Relaxed crystal structures

AgSO4 (C2/c), relaxed in r2SCAN+rVV10:
{"group": "C2/c", "cell": {"a": 12.971, "b": 13.527, "c": 9.431, "beta": 133.07}, "sites": [["Ag", "4a", 0, 0, 0], ["Ag", "4b", 0, 0.5, 0], ["Ag", "4c", 0.25, 0.25, 0], ["Ag", "4d", 0.25, 0.25, 0.5], ["S", "8f", 0.0269, 0.2392, 0.0523], ["S", "8f", 0.234, 0.478, 0.9686], ["O", "8f", 0.0576, 0.2669, 0.9329], ["O", "8f", 0.086, 0.1403, 0.1429], ["O", "8f", 0.0924, 0.3107, 0.2138], ["O", "8f", 0.1283, 0.2435, 0.581], ["O", "8f", 0.1356, 0.4277, 0.7779], ["O", "8f", 0.1587, 0.4568, 0.4987], ["O", "8f", 0.1658, 0.0437, 0.5125], ["O", "8f", 0.1873, 0.101, 0.8808]]}

Ti(SO4)(SeO3) (P-3), relaxed in r2SCAN+rVV10:
{"group": "P-3", "cell": {"a": 4.963, "c": 12.184}, "sites": [["Ti", "2c", 0, 0, 0.2398], ["S", "2d", "1/3", "2/3", 0.3765], ["Se", "2d", "2/3", "1/3", 0.0864], ["O", "2d", "1/3", "2/3", 0.4925], ["O", "6g", 0.2673, 0.36, 0.3295], ["O", "6g", 0.3388, 0.0499, 0.146]]}

Ge(SO4)(SeO3) (P-3), relaxed in r2SCAN+rVV10:
{"group": "P-3", "cell": {"a": 4.716, "c": 12.735}, "sites": [["Ge", "2c", 0, 0, 0.2386], ["S", "2d", "1/3", "2/3", 0.3675], ["Se", "2d", "2/3", "1/3", 0.0943], ["O", "2d", "1/3", "2/3", 0.478], ["O", "6g", 0.2957, 0.3513, 0.3235], ["O", "6g", 0.327, 0.0215, 0.1497]]}

Mn(SO4)(SeO3) (P-3), relaxed in r2SCAN+rVV10:
{"group": "P-3", "cell": {"a": 4.735, "c": 12.602}, "sites": [["Mn", "2c", 0, 0, 0.2367], ["S", "2d", "1/3", "2/3", 0.3658], ["Se", "2d", "2/3", "1/3", 0.0923], ["O", "2d", "1/3", "2/3", 0.478], ["O", "6g", 0.2987, 0.3537, 0.3221], ["O", "6g", 0.3262, 0.0212, 0.1469]]}

MnGeO3(SO4) (P-3), relaxed in r2SCAN+rVV10:
{"group": "P-3", "cell": {"a": 4.706, "c": 10.943}, "sites": [["Mn", "2c", 0, 0, 0.1913], ["S", "2d", "1/3", "2/3", 0.3438], ["Ge", "2d", "2/3", "1/3", -0.0011], ["O", "2d", "1/3", "2/3", 0.473], ["O", "6g", 0.2978, 0.3498, 0.2944], ["O", "6g", 0.3412, 0.0046, 0.0946]]}

V2O3(SO4)2 (C2), relaxed in r2SCAN+rVV10:
{"group": "C2", "cell": {"a": 8.71, "b": 4.923, "c": 8.602, "beta": 105.68}, "sites": [["V", "4c", 0.8716, 0.4532, 0.1266], ["S", "4c", 0.1014, 1.0158, 0.3121], ["O", "2a", 0, 0.4136, 0], ["O", "4c", 0.7534, 0.2064, 0.0511], ["O", "4c", 0.1561, 0.9307, 0.4749], ["O", "4c", 1.0043, 0.2799, 0.3032], ["O", "4c", 0.2393, 0.1069, 0.2473], ["O", "4c", 0.0037, 0.8242, 0.1966]]}

VSb3O6(SO4)4 (P1), relaxed in r2SCAN+rVV10:
{"group": "P1", "cell": {"a": 8.35, "b": 4.809, "c": 9.401, "alpha": 90.05, "beta": 107.33, "gamma": 90}, "sites": [["V", "1a", 0.8716, 0.4972, 0.104], ["Sb", "1a", 0.3726, -0.0009, 0.1249], ["Sb", "1a", 0.1324, 0.5041, 0.8849], ["Sb", "1a", 0.6249, -0.0028, 0.8855], ["S", "1a", 0.097, -0.0016, 0.3143], ["S", "1a", 0.6125, 0.5017, 0.3184], ["S", "1a", 0.8922, 0.0015, 0.6834], ["S", "1a", 0.394, 0.499, 0.6783], ["O", "1a", 0.9955, 0.3595, 0.0049], ["O", "1a", 0.4963, 0.8438, 0], ["O", "1a", 0.1694, 0.8369, -0.0022], ["O", "1a", 0.8243, 0.8058, 0.0048], ["O", "1a", 0.6869, 0.3276, 0.0064], ["O", "1a", 0.33, 0.3285, 0.0022], ["O", "1a", 0.1481, -0.0014, 0.4721], ["O", "1a", 0.6636, 0.5008, 0.4759], ["O", "1a", 0.8353, 0.0018, 0.527], ["O", "1a", 0.3448, 0.4991, 0.5218], ["O", "1a", 0.9508, 0.1845, 0.2489], ["O", "1a", 0.4496, 0.6689, 0.26], ["O", "1a", 0.0482, 0.1776, 0.7434], ["O", "1a", 0.552, 0.6707, 0.7435], ["O", "1a", 0.2419, 0.1159, 0.2612], ["O", "1a", 0.7376, 0.61, 0.2509], ["O", "1a", 0.7616, 0.1195, 0.7506], ["O", "1a", 0.2585, 0.616, 0.7381], ["O", "1a", 0.0572, 0.7152, 0.249], ["O", "1a", 0.5684, 0.2048, 0.2603], ["O", "1a", 0.9324, 0.7098, 0.745], ["O", "1a", 0.4334, 0.2082, 0.7418]]}

Sb2(TeO6)(SO4)2 (R-3), relaxed in r2SCAN:
{"group": "R-3", "cell": {"a": 4.887, "c": 34.137}, "sites": [["Te", "3a", 0, 0, 0], ["Sb", "6c", 0, 0, 0.3954], ["S", "6c", 0, 0, 0.2173], ["O", "6c", 0, 0, 0.176], ["O", "18f", 0.3095, 0.3194, 0.033], ["O", "18f", 0.6162, 0.594, 0.1001]]}

CrSb2O6(SO4)2 (R-3), relaxed in r2SCAN:
{"group": "R-3", "cell": {"a": 4.826, "c": 34.075}, "sites": [["Cr", "3a", 0, 0, 0], ["Sb", "6c", 0, 0, 0.393], ["S", "6c", 0, 0, 0.2191], ["O", "6c", 0, 0, 0.1778], ["O", "18f", 0.0106, 0.3097, 0.0306], ["O", "18f", 0.0226, 0.3968, 0.902]]}

ReSb5O12(SO4)4 (P-1), relaxed in r2SCAN:
{"group": "P-1", "cell": {"a": 8.488, "b": 4.899, "c": 11.771, "alpha": 90.08, "beta": 103.88, "gamma": 90.07}, "sites": [["Re", "1a", 0, 0, 0], ["Sb", "1e", 0.5, 0.5, 0], ["Sb", "2i", 0.4019, -0.0053, 0.1859], ["Sb", "2i", 0.8906, 0.5041, 0.1899], ["S", "2i", 0.2802, 0.499, 0.3445], ["S", "2i", 0.7854, 0.0005, 0.3519], ["O", "2i", 0.3172, 0.4987, 0.4679], ["O", "2i", 0.8289, 0.001, 0.4752], ["O", "2i", 0.1921, 0.1288, 0.0943], ["O", "2i", 0.0161, 0.6953, 0.0956], ["O", "2i", 0.8875, 0.1778, 0.0956], ["O", "2i", 0.6963, 0.656, 0.1027], ["O", "2i", 0.5321, 0.1813, 0.1026], ["O", "2i", 0.3741, 0.663, 0.1012], ["O", "2i", 0.394, 0.3163, 0.2985], ["O", "2i", 0.109, 0.3916, 0.2935], ["O", "2i", 0.7936, 0.2861, 0.3038], ["O", "2i", 0.9014, 0.8254, 0.3026], ["O", "2i", 0.6152, 0.8937, 0.3059], ["O", "2i", 0.2891, 0.785, 0.2978]]}

ReSb5O12(SO4)4 (P-1), relaxed in r2SCAN+rVV10:
{"group": "P-1", "cell": {"a": 8.427, "b": 4.865, "c": 11.541, "alpha": 90.07, "beta": 104.06, "gamma": 90.09}, "sites": [["Re", "1a", 0, 0, 0], ["Sb", "1e", 0.5, 0.5, 0], ["Sb", "2i", 0.4031, 0.9948, 0.1895], ["Sb", "2i", 0.8918, 0.5038, 0.1936], ["S", "2i", 0.2828, 0.4994, 0.3515], ["S", "2i", 0.7875, 0, 0.359], ["O", "2i", 0.3211, 0.5002, 0.4775], ["O", "2i", 0.8317, -0.0008, 0.4849], ["O", "2i", 0.1927, 0.1342, 0.0963], ["O", "2i", 0.0194, 0.6924, 0.0974], ["O", "2i", 0.8856, 0.1745, 0.0977], ["O", "2i", 0.6969, 0.6605, 0.1046], ["O", "2i", 0.5354, 0.1795, 0.1047], ["O", "2i", 0.3725, 0.6607, 0.1031], ["O", "2i", 0.3985, 0.318, 0.3048], ["O", "2i", 0.111, 0.3875, 0.2996], ["O", "2i", 0.7942, 0.2883, 0.3104], ["O", "2i", 0.9052, 0.8269, 0.3084], ["O", "2i", 0.6167, 0.8897, 0.312], ["O", "2i", 0.289, 0.7876, 0.3034]]}

ReSb5O12(SO4)4 (P1), relaxed in r2SCAN+rVV10:
{"group": "P1", "cell": {"a": 8.451, "b": 4.872, "c": 11.553, "alpha": 89.91, "beta": 104.1, "gamma": 90.05}, "sites": [["Sb", "1a", 0, 0, 0.995], ["Sb", "1a", 0.4744, 0.483, 0.0021], ["Sb", "1a", 0.3883, 0.9938, 0.199], ["Sb", "1a", 0.5949, -0.0049, 0.8224], ["Re", "1a", 0.8881, 0.4933, 0.1981], ["Sb", "1a", 0.0914, 0.4907, 0.8083], ["S", "1a", 0.2766, 0.495, 0.3653], ["S", "1a", 0.7028, 0.4924, 0.6542], ["S", "1a", 0.7779, -0.0091, 0.3666], ["S", "1a", 0.2079, -0.0062, 0.6484], ["O", "1a", 0.3157, 0.497, 0.491], ["O", "1a", 0.6563, 0.4892, 0.5283], ["O", "1a", 0.8215, 0.991, 0.4923], ["O", "1a", 0.1696, -0.0024, 0.5224], ["O", "1a", 0.1805, 0.1376, 0.1152], ["O", "1a", 0.7953, 0.8399, 0.9169], ["O", "1a", 0.006, 0.6771, 0.1191], ["O", "1a", 0.9581, 0.3296, 0.9038], ["O", "1a", 0.8794, 0.1855, 0.1198], ["O", "1a", 0.1213, 0.821, 0.8997], ["O", "1a", 0.7002, 0.6235, 0.1225], ["O", "1a", 0.285, 0.3243, 0.8993], ["O", "1a", 0.5234, 0.177, 0.1139], ["O", "1a", 0.4615, 0.8146, 0.9092], ["O", "1a", 0.3711, 0.6552, 0.1155], ["O", "1a", 0.6183, 0.3288, 0.9116], ["O", "1a", 0.3892, 0.3098, 0.3179], ["O", "1a", 0.5922, 0.6735, 0.7056], ["O", "1a", 0.1032, 0.3967, 0.3139], ["O", "1a", 0.8751, 0.6034, 0.6976], ["O", "1a", 0.7916, 0.2741, 0.3158], ["O", "1a", 0.1971, 0.7043, 0.6943], ["O", "1a", 0.8893, 0.8068, 0.316], ["O", "1a", 0.0872, 0.1698, 0.6938], ["O", "1a", 0.6066, 0.8878, 0.3174], ["O", "1a", 0.3781, 0.1001, 0.701], ["O", "1a", 0.2849, 0.7805, 0.3155], ["O", "1a", 0.6992, 0.2056, 0.7047]]}

ReSb5O12(SO4)4 (R3), relaxed in r2SCAN+rVV10:
{"group": "R3", "cell": {"a": 4.865, "c": 67.188}, "sites": [["Re", "3a", 0, 0, 0.1507], ["Sb", "3a", 0, 0, 0.6511], ["Sb", "3a", 0, 0, 0.3487], ["Sb", "3a", 0, 0, 0.4513], ["Sb", "3a", 0, 0, 0.8511], ["Sb", "3a", 0, 0, 0.5484], ["S", "3a", 0, 0, 0.0428], ["S", "3a", 0, 0, 0.9572], ["S", "3a", 0, 0, 0.7575], ["S", "3a", 0, 0, 0.2425], ["O", "3a", 0, 0, 0.0638], ["O", "3a", 0, 0, 0.9362], ["O", "3a", 0, 0, 0.7365], ["O", "3a", 0, 0, 0.2635], ["O", "9b", 0.3433, 0.0007, 0], ["O", "9b", 0.0449, 0.7345, 0.0347], ["O", "9b", 0.7339, 0.0438, 0.9654], ["O", "9b", 0.4006, 0.3766, 0.099], ["O", "9b", 0.0219, 0.3181, 0.1332], ["O", "9b", 0.9653, 0.6708, 0.1653], ["O", "9b", 0.3393, 0.0007, 0.1999], ["O", "9b", 0.0452, 0.7344, 0.2344]]}
